Relaxed structures from a DFT study of a single Rh adatom at a B step (with a triangular microfacet), with Sn in every second site of its edge, of Rh(111)

They can include metastable forms and reference structures, such as a clean host or a free molecule. Learned potentials proposed many of the starting structures, and made any amorphous part.

A clean slab (Rh94Sn2, net moment 4.2 μB), relaxed in r2SCAN+rVV10 with the first 48 atoms held:
96
Lattice="10.7147 0 0 0 12.564 0 0 0 24.8" pbc="T T F"
Rh 0 4.569 2
Rh 2.679 4.569 2
Rh 5.358 4.569 2
Rh 8.036 4.569 2
Rh 1.34 6.853 2.404
Rh 4.018 6.853 2.404
Rh 6.697 6.853 2.404
Rh 9.376 6.853 2.404
Rh 0 9.137 2.808
Rh 2.679 9.137 2.808
Rh 5.358 9.137 2.808
Rh 8.036 9.137 2.808
Rh 1.34 11.422 3.212
Rh 4.018 11.422 3.212
Rh 6.697 11.422 3.212
Rh 9.376 11.422 3.212
Rh 0 1.142 3.615
Rh 2.679 1.142 3.615
Rh 5.358 1.142 3.615
Rh 8.036 1.142 3.615
Rh 1.34 3.427 4.019
Rh 4.018 3.427 4.019
Rh 6.697 3.427 4.019
Rh 9.376 3.427 4.019
Rh 0 5.711 4.423
Rh 2.679 5.711 4.423
Rh 5.358 5.711 4.423
Rh 8.036 5.711 4.423
Rh 1.34 7.995 4.827
Rh 4.018 7.995 4.827
Rh 6.697 7.995 4.827
Rh 9.376 7.995 4.827
Rh 0 10.28 5.231
Rh 2.679 10.28 5.231
Rh 5.358 10.28 5.231
Rh 8.036 10.28 5.231
Rh 1.34 0 5.634
Rh 4.018 0 5.634
Rh 6.697 0 5.634
Rh 9.376 0 5.634
Rh 0 2.284 6.038
Rh 2.679 2.284 6.038
Rh 5.358 2.284 6.038
Rh 8.036 2.284 6.038
Rh 1.34 4.569 6.442
Rh 4.018 4.569 6.442
Rh 6.697 4.569 6.442
Rh 9.376 4.569 6.442
Rh -0.001 6.847 6.827
Rh 2.68 6.847 6.827
Rh 5.356 6.847 6.827
Rh 8.038 6.847 6.827
Rh 1.34 9.137 7.222
Rh 4.018 9.125 7.244
Rh 6.697 9.137 7.222
Rh 9.376 9.125 7.244
Rh 2.681 11.414 7.626
Rh 5.356 11.414 7.626
Rh 8.038 11.414 7.626
Rh 10.713 11.414 7.626
Rh 1.34 1.127 8.036
Rh 4.018 1.132 8.043
Rh 6.697 1.127 8.036
Rh 9.376 1.132 8.043
Rh 0 3.414 8.43
Rh 2.68 3.414 8.43
Rh 5.357 3.414 8.43
Rh 8.037 3.414 8.43
Rh 1.34 5.719 8.84
Rh 4.018 5.71 8.839
Rh 6.697 5.719 8.84
Rh 9.376 5.71 8.839
Rh 0.011 8.025 9.281
Rh 2.668 8.025 9.281
Rh 5.369 8.025 9.281
Rh 8.025 8.025 9.281
Rh 1.34 10.307 9.635
Rh 4.018 10.289 9.623
Rh 6.697 10.307 9.635
Rh 9.376 10.289 9.623
Rh 0.002 -0.001 10.026
Rh 2.677 -0.001 10.026
Rh 5.36 -0.001 10.026
Rh 8.034 -0.001 10.026
Rh 1.34 2.255 10.426
Rh 4.018 2.289 10.419
Rh 6.697 2.255 10.426
Rh 9.376 2.289 10.419
Rh 0.026 4.509 10.817
Rh 2.653 4.509 10.817
Rh 5.383 4.509 10.817
Rh 8.011 4.509 10.817
Rh 1.34 6.804 11.213
Rh 6.697 6.804 11.213
Sn 4.018 6.856 11.416
Sn 9.376 6.856 11.416

A clean slab (Rh94Sn2), relaxed in PBEsol with the first 48 atoms held:
96
Lattice="10.692 0 0 0 12.5375 0 0 0 24.7477" pbc="T T F"
Rh 0 4.559 1.996
Rh 2.673 4.559 1.996
Rh 5.346 4.559 1.996
Rh 8.019 4.559 1.996
Rh 1.337 6.839 2.399
Rh 4.01 6.839 2.399
Rh 6.683 6.839 2.399
Rh 9.356 6.839 2.399
Rh 0 9.118 2.802
Rh 2.673 9.118 2.802
Rh 5.346 9.118 2.802
Rh 8.019 9.118 2.802
Rh 1.337 11.398 3.205
Rh 4.01 11.398 3.205
Rh 6.683 11.398 3.205
Rh 9.356 11.398 3.205
Rh 0 1.14 3.608
Rh 2.673 1.14 3.608
Rh 5.346 1.14 3.608
Rh 8.019 1.14 3.608
Rh 1.337 3.419 4.011
Rh 4.01 3.419 4.011
Rh 6.683 3.419 4.011
Rh 9.356 3.419 4.011
Rh 0 5.699 4.414
Rh 2.673 5.699 4.414
Rh 5.346 5.699 4.414
Rh 8.019 5.699 4.414
Rh 1.337 7.978 4.817
Rh 4.01 7.978 4.817
Rh 6.683 7.978 4.817
Rh 9.356 7.978 4.817
Rh 0 10.258 5.22
Rh 2.673 10.258 5.22
Rh 5.346 10.258 5.22
Rh 8.019 10.258 5.22
Rh 1.337 0 5.622
Rh 4.01 0 5.622
Rh 6.683 0 5.622
Rh 9.356 0 5.622
Rh 0 2.28 6.026
Rh 2.673 2.28 6.026
Rh 5.346 2.28 6.026
Rh 8.019 2.28 6.026
Rh 1.337 4.559 6.429
Rh 4.01 4.559 6.429
Rh 6.683 4.559 6.429
Rh 9.356 4.559 6.429
Rh 2.675 6.833 6.808
Rh 5.345 6.833 6.808
Rh 8.021 6.833 6.808
Rh 10.691 6.833 6.808
Rh 1.337 9.117 7.204
Rh 4.01 9.106 7.222
Rh 6.683 9.117 7.204
Rh 9.356 9.106 7.222
Rh 2.675 11.393 7.605
Rh 5.345 11.393 7.605
Rh 8.021 11.393 7.605
Rh 10.691 11.393 7.605
Rh 1.337 1.126 8.014
Rh 4.01 1.13 8.022
Rh 6.683 1.126 8.014
Rh 9.356 1.13 8.022
Rh 0 3.405 8.41
Rh 2.674 3.405 8.41
Rh 5.346 3.405 8.41
Rh 8.02 3.405 8.41
Rh 1.337 5.705 8.819
Rh 4.01 5.698 8.818
Rh 6.683 5.705 8.819
Rh 9.356 5.698 8.818
Rh 0.011 8.009 9.254
Rh 2.663 8.009 9.254
Rh 5.357 8.009 9.254
Rh 8.009 8.009 9.254
Rh 1.337 10.287 9.603
Rh 4.01 10.271 9.594
Rh 6.683 10.287 9.603
Rh 9.356 10.271 9.594
Rh 0.002 0.001 9.996
Rh 2.672 0.001 9.996
Rh 5.348 0.001 9.996
Rh 8.018 0.001 9.996
Rh 1.337 2.247 10.393
Rh 6.683 2.247 10.393
Rh 4.01 2.284 10.39
Rh 9.356 2.284 10.39
Rh 0.027 4.496 10.786
Rh 2.647 4.496 10.786
Rh 5.373 4.496 10.786
Rh 7.993 4.496 10.786
Rh 1.337 6.782 11.176
Rh 6.683 6.782 11.176
Sn 4.01 6.837 11.398
Sn 9.356 6.837 11.398

A clean slab (Rh94Sn2), relaxed in RPBE with the first 48 atoms held:
96
Lattice="10.9002 0 0 0 12.7817 0 0 0 25.2295" pbc="T T F"
Rh 0 4.648 2.035
Rh 2.725 4.648 2.035
Rh 5.45 4.648 2.035
Rh 8.176 4.648 2.035
Rh 1.363 6.972 2.445
Rh 4.088 6.972 2.445
Rh 6.813 6.972 2.445
Rh 9.538 6.972 2.445
Rh 0 9.296 2.856
Rh 2.725 9.296 2.856
Rh 5.45 9.296 2.856
Rh 8.176 9.296 2.856
Rh 1.363 11.62 3.267
Rh 4.088 11.62 3.267
Rh 6.813 11.62 3.267
Rh 9.538 11.62 3.267
Rh 0 1.162 3.678
Rh 2.725 1.162 3.678
Rh 5.45 1.162 3.678
Rh 8.176 1.162 3.678
Rh 1.363 3.486 4.089
Rh 4.088 3.486 4.089
Rh 6.813 3.486 4.089
Rh 9.538 3.486 4.089
Rh 0 5.81 4.5
Rh 2.725 5.81 4.5
Rh 5.45 5.81 4.5
Rh 8.176 5.81 4.5
Rh 1.363 8.134 4.91
Rh 4.088 8.134 4.91
Rh 6.813 8.134 4.91
Rh 9.538 8.134 4.91
Rh 0 10.458 5.321
Rh 2.725 10.458 5.321
Rh 5.45 10.458 5.321
Rh 8.176 10.458 5.321
Rh 1.363 0 5.732
Rh 4.088 0 5.732
Rh 6.813 0 5.732
Rh 9.538 0 5.732
Rh 0 2.324 6.143
Rh 2.725 2.324 6.143
Rh 5.45 2.324 6.143
Rh 8.176 2.324 6.143
Rh 1.363 4.648 6.554
Rh 4.088 4.648 6.554
Rh 6.813 4.648 6.554
Rh 9.538 4.648 6.554
Rh 2.727 6.964 6.938
Rh 5.449 6.964 6.938
Rh 8.178 6.964 6.938
Rh 10.899 6.964 6.938
Rh 1.363 9.293 7.338
Rh 6.813 9.293 7.338
Rh 4.088 9.281 7.361
Rh 9.538 9.281 7.361
Rh 2.727 11.614 7.747
Rh 5.449 11.614 7.747
Rh 8.177 11.614 7.747
Rh 10.899 11.614 7.747
Rh 1.363 1.147 8.167
Rh 6.813 1.147 8.167
Rh 4.088 1.152 8.176
Rh 9.538 1.152 8.176
Rh 0 3.472 8.572
Rh 2.726 3.472 8.572
Rh 5.45 3.472 8.572
Rh 8.176 3.472 8.572
Rh 1.363 5.819 8.989
Rh 4.088 5.811 8.989
Rh 6.813 5.819 8.989
Rh 9.538 5.811 8.989
Rh 0.01 8.165 9.436
Rh 2.715 8.165 9.436
Rh 5.46 8.165 9.436
Rh 8.165 8.165 9.436
Rh 1.363 10.488 9.784
Rh 4.088 10.471 9.775
Rh 6.813 10.488 9.784
Rh 9.538 10.471 9.775
Rh 0.002 0.001 10.188
Rh 2.723 0.001 10.188
Rh 5.452 0.001 10.188
Rh 8.174 0.001 10.188
Rh 1.363 2.288 10.594
Rh 4.088 2.331 10.591
Rh 6.813 2.288 10.594
Rh 9.538 2.331 10.591
Rh 0.026 4.584 10.995
Rh 2.699 4.584 10.995
Rh 5.477 4.584 10.995
Rh 8.149 4.584 10.995
Rh 1.363 6.916 11.399
Rh 6.813 6.916 11.399
Sn 4.088 6.97 11.624
Sn 9.538 6.97 11.624
